Relaxed point defects in FeAl3 (P42/mnm)

Each is one defect in a periodic cell, named by the atoms that it adds and removes. Nearby atoms may have rearranged, and its site needn't be the most stable one. Unless it was free, the lattice is the bulk crystal's, which may come from another functional.

One interstitial H atom (Al108Fe36H, charge +1), loosely relaxed in r2SCAN:
145
Lattice="6.2392 -12.4785 0 12.4785 0 -6.265 0 6.2392 12.53" pbc="T T T"
Al 17.631 -11.532 -4.815
Al 13.448 -7.219 -4.781
Al 14.622 -10.336 -4.628
Al 16.566 -8.38 -4.622
Al 14.618 -4.092 -4.629
Al 10.333 -2.147 -4.611
Fe 16.568 -10.326 -3.148
Al 12.475 -9.363 -3.131
Fe 14.634 -8.399 -3.136
Al 9.356 -6.244 -3.129
Al 15.593 -6.237 -3.137
Fe 10.32 -4.087 -3.133
Al 12.475 -3.14 -3.11
Fe 8.393 -2.159 -3.136
Al 9.339 -0.003 -3.11
Al 16.567 -8.384 -1.652
Al 14.625 -10.328 -1.649
Al 10.331 -8.387 -1.64
Al 8.382 -4.095 -1.65
Al 14.63 -4.091 -1.649
Al 10.329 -2.151 -1.646
Al 11.509 -11.51 -1.486
Al 7.205 -7.208 -1.485
Al 13.453 -7.213 -1.492
Al 11.504 -5.266 -1.487
Al 7.211 -0.981 -1.487
Al 13.45 -0.971 -1.494
Al 11.508 0.975 -1.495
Al 12.48 -9.359 -0.006
Al 6.203 -9.344 -0.026
Fe 5.265 -7.193 -0.002
Fe 11.522 -7.194 -0.006
Al 9.359 -6.238 -0.001
Al 15.599 -6.239 -0.008
Fe 7.202 -5.277 -0.003
Fe 13.448 -5.273 -0.004
Al 6.246 -3.122 -0.001
Al 12.48 -3.117 -0.001
Fe 5.282 -0.969 -0.003
Fe 11.516 -0.96 -0.006
Al 3.132 -0.036 -0.018
Al 9.361 -0.001 -0.003
Fe 7.208 0.962 -0.007
Fe 13.447 0.967 -0.008
Fe 7.204 -11.515 0.091
Al 7.207 -7.21 1.478
Al 13.454 -7.213 1.482
Al 5.263 -5.26 1.482
Al 11.507 -5.26 1.483
Al 0.943 -1.084 1.452
Al 7.215 -0.975 1.483
Al 13.451 -0.974 1.482
Al 5.272 0.971 1.476
Al 11.505 0.973 1.478
Al 8.496 -10.224 1.59
Al 16.57 -8.389 1.639
Al 8.384 -4.09 1.643
Al 14.626 -4.091 1.646
Al 4.1 -2.152 1.643
Al 10.333 -2.145 1.642
Al 8.386 2.143 1.643
Al 10.388 -8.331 1.68
H 0.91 0.922 1.667
Al 6.239 -9.341 3.143
Fe 8.4 -8.385 3.12
Fe 14.634 -8.396 3.131
Al 9.351 -6.225 3.138
Al 15.593 -6.241 3.12
Fe 4.078 -4.08 3.128
Fe 10.321 -4.08 3.128
Fe 16.569 -4.089 3.144
Al 6.239 -3.12 3.13
Al 12.477 -3.121 3.13
Fe 8.394 -2.155 3.129
Fe 14.634 -2.16 3.131
Fe 2.152 -2.147 3.118
Al 3.138 0 3.144
Al 9.354 -0.002 3.127
Fe 4.094 2.159 3.121
Fe 10.322 2.151 3.129
Al 6.251 3.108 3.138
Al 12.476 3.112 3.118
Al 10.333 -8.384 4.617
Al 8.384 -4.088 4.618
Al 14.618 -4.093 4.62
Al 4.094 -2.15 4.616
Al 10.331 -2.147 4.614
Al 2.149 2.15 4.603
Al 8.386 2.139 4.62
Al 10.328 4.086 4.6
Al 7.213 -7.211 4.776
Al 13.429 -7.217 4.767
Al 5.264 -5.264 4.773
Al 11.497 -5.263 4.777
Al 17.739 -5.28 4.785
Al 7.21 -0.977 4.777
Al 13.449 -0.984 4.781
Al 5.269 0.975 4.779
Al 11.5 0.951 4.767
Al 15.565 -6.275 6.225
Al 12.442 3.088 6.227
Al 6.24 -9.358 6.261
Fe 5.273 -7.202 6.259
Fe 11.505 -7.203 6.266
Al 9.354 -6.238 6.263
Fe 7.201 -5.277 6.26
Fe 13.432 -5.282 6.261
Al 6.237 -3.121 6.26
Al 12.471 -3.125 6.263
Fe 5.271 -0.964 6.264
Fe 11.508 -0.971 6.269
Al 3.119 0.001 6.266
Al 9.356 -0.007 6.265
Al 15.592 0.004 6.263
Fe 7.202 0.957 6.266
Fe 13.436 0.953 6.26
Al 6.238 3.118 6.268
Fe 11.503 5.267 6.252
Al 7.209 -7.212 7.75
Al 5.266 -5.266 7.747
Al 11.499 -5.266 7.754
Al 7.21 -0.979 7.754
Al 5.265 0.973 7.751
Al 11.502 0.966 7.751
Al 7.204 5.263 7.752
Al 8.379 -4.097 7.914
Al 10.327 -2.153 7.918
Al 4.091 -2.147 7.912
Al 2.147 2.149 7.909
Al 8.385 2.142 7.911
Al 4.09 4.092 7.913
Al 9.361 -6.243 9.389
Fe 10.312 -4.09 9.411
Al 6.234 -3.115 9.387
Fe 8.387 -2.164 9.41
Al 3.114 0.001 9.394
Fe 4.076 2.157 9.395
Al 6.238 3.115 9.394
Fe 2.148 4.092 9.409
Al 8.377 -4.101 10.896
Al 4.083 -2.138 10.881
Al 2.142 2.143 10.884
Al 4.1 4.084 10.881
Al 5.261 0.978 11.042
Al 0.956 5.26 11.05

One interstitial H atom (Al108Fe36H, charge -1), relaxed in r2SCAN:
145
Lattice="6.2392 -12.4785 0 12.4785 0 -6.265 0 6.2392 12.53" pbc="T T T"
Al 17.725 -11.532 -4.778
Al 13.449 -7.217 -4.777
Al 14.611 -10.331 -4.61
Al 16.566 -8.383 -4.612
Al 14.623 -4.089 -4.617
Al 10.316 -2.163 -4.615
Fe 16.562 -10.327 -3.135
Al 12.457 -9.339 -3.089
Fe 14.633 -8.391 -3.13
Al 9.377 -6.263 -3.088
Al 15.601 -6.234 -3.129
Fe 10.321 -4.092 -3.125
Al 12.478 -3.12 -3.132
Fe 8.386 -2.16 -3.127
Al 9.354 -0.005 -3.136
Al 14.63 -10.335 -1.652
Al 16.585 -8.386 -1.655
Al 8.378 -4.093 -1.649
Al 14.639 -4.077 -1.65
Al 10.332 -2.151 -1.647
Al 11.491 -11.493 -1.471
Al 8.429 -10.288 -1.513
Al 10.286 -8.432 -1.515
Al 7.222 -7.227 -1.466
Al 13.47 -7.186 -1.487
Al 11.532 -5.249 -1.486
Al 7.201 -0.97 -1.487
Al 13.456 -0.965 -1.492
Al 11.507 0.977 -1.488
Fe 7.146 -11.574 0.002
Al 6.184 -9.393 0
H 9.363 -9.355 -0.001
Al 12.532 -9.325 -0.002
Fe 5.272 -7.205 0.004
Fe 11.569 -7.145 -0.002
Al 3.12 -6.236 0.004
Al 9.392 -6.186 0.001
Al 15.615 -6.222 -0.001
Fe 7.208 -5.276 0.001
Fe 13.476 -5.245 -0.001
Al 6.238 -3.12 0
Al 12.5 -3.104 -0.001
Fe 5.268 -0.964 -0.001
Fe 11.515 -0.96 -0.002
Al 3.084 -0.055 0.001
Al 9.357 -0.004 -0.004
Fe 7.205 0.966 -0.004
Fe 13.446 0.966 -0.004
Al 8.431 -10.284 1.512
Al 10.289 -8.429 1.515
Al 7.224 -7.225 1.471
Al 13.468 -7.186 1.485
Al 5.276 -5.269 1.488
Al 11.535 -5.247 1.488
Al 0.944 -0.991 1.487
Al 7.205 -0.968 1.487
Al 13.457 -0.965 1.487
Al 5.255 0.987 1.467
Al 11.505 0.977 1.478
Al 16.569 -8.386 1.643
Al 4.099 -2.147 1.65
Al 10.337 -2.148 1.645
Al 8.385 2.141 1.649
Al 8.382 -4.09 1.652
Al 14.642 -4.08 1.651
Al 6.26 -9.381 3.089
Al 12.455 -9.336 3.086
Fe 8.399 -8.398 3.123
Fe 14.625 -8.395 3.125
Al 9.382 -6.26 3.092
Al 15.597 -6.239 3.132
Fe 4.091 -4.08 3.127
Fe 10.326 -4.085 3.13
Fe 16.57 -4.083 3.14
Al 6.242 -3.117 3.136
Al 12.483 -3.116 3.134
Fe 8.395 -2.155 3.131
Fe 2.156 -2.147 3.126
Fe 14.638 -2.149 3.137
Al 3.1 0.023 3.088
Al 9.358 -0.004 3.132
Fe 10.317 2.149 3.127
Fe 4.081 2.16 3.122
Al 12.472 3.116 3.131
Al 10.333 -8.383 4.601
Al 8.39 -4.106 4.611
Al 14.626 -4.093 4.622
Al 4.096 -2.13 4.606
Al 10.331 -2.15 4.618
Al 2.145 2.145 4.599
Al 8.365 2.143 4.606
Al 10.314 4.08 4.613
Al 7.217 -7.213 4.765
Al 13.439 -7.218 4.775
Al 5.276 -5.26 4.777
Al 11.5 -5.266 4.782
Al 17.726 -5.294 4.779
Al 7.213 -0.975 4.783
Al 13.45 -0.978 4.787
Al 5.267 0.975 4.762
Al 11.498 0.965 4.777
Al 6.246 -9.355 6.253
Fe 5.279 -7.2 6.264
Fe 11.508 -7.202 6.266
Al 15.58 -6.256 6.266
Al 9.358 -6.239 6.265
Fe 7.209 -5.276 6.264
Fe 13.437 -5.278 6.266
Al 6.247 -3.117 6.273
Al 12.47 -3.124 6.277
Fe 5.275 -0.962 6.264
Fe 11.509 -0.967 6.269
Al 3.123 0.004 6.254
Al 9.354 -0.005 6.277
Fe 7.202 0.961 6.266
Fe 13.441 0.96 6.267
Al 6.231 3.117 6.257
Al 12.456 3.104 6.266
Fe 11.48 5.245 6.266
Al 7.216 -7.213 7.748
Al 5.265 0.974 7.747
Al 5.277 -5.261 7.755
Al 11.5 -5.266 7.766
Al 7.21 -0.975 7.768
Al 11.5 0.965 7.757
Al 7.201 5.26 7.753
Al 8.383 -4.096 7.929
Al 4.113 -2.143 7.924
Al 10.332 -2.146 7.932
Al 2.146 2.149 7.911
Al 8.381 2.129 7.924
Al 4.088 4.105 7.919
Al 9.334 -6.219 9.438
Fe 10.318 -4.081 9.407
Al 6.262 -3.143 9.445
Fe 8.397 -2.16 9.408
Al 3.119 0.003 9.398
Fe 4.083 2.154 9.399
Al 6.235 3.116 9.395
Fe 2.15 4.085 9.399
Al 4.092 -2.14 10.881
Al 2.14 2.148 10.884
Al 4.095 4.09 10.877
Al 5.271 0.967 11.043
Al 0.942 5.246 11.042

One interstitial H atom (Al24Fe8H, net moment 1 μB), relaxed in r2SCAN with the lattice free:
33
Lattice="-6.2373 6.2373 0 0.0181 6.2554 6.2226 12.4944 -12.4548 -12.4644" pbc="T T T"
Al 12.487 -9.33 -9.363
Al 9.384 -6.227 -9.363
H 7.183 -5.294 -7.887
Al 4.097 -2.142 -7.873
Al 8.54 -3.937 -7.77
Fe 7.202 -5.275 -6.34
Al 6.214 -3.105 -6.222
Fe 5.29 -0.949 -6.234
Al 3.134 -0.025 -6.222
Al 8.414 -4.063 -4.655
Al 7.221 -0.963 -4.745
Al 5.276 0.982 -4.745
Al 4.093 -2.146 -4.597
Fe 8.406 -2.143 -3.105
Al 3.094 0.014 -3.136
Fe 4.096 2.167 -3.105
Al 0.016 3.092 -3.136
Al -2.109 4.126 -1.655
Al 2.152 2.151 -1.616
Al 7.195 -1.069 -1.454
Al 5.17 0.956 -1.454
Fe 0.948 0.946 0.016
Al -0.028 3.095 0.044
Fe -0.954 5.281 0.023
Al -3.141 6.208 0.044
Al 0.98 5.279 1.46
Al -0.957 7.216 1.46
Al 2.149 2.147 1.648
Al -2.192 4.043 1.601
Fe 2.165 4.105 3.092
Fe -2.131 8.401 3.092
Al 0.979 5.261 4.755
Al -0.975 7.215 4.755
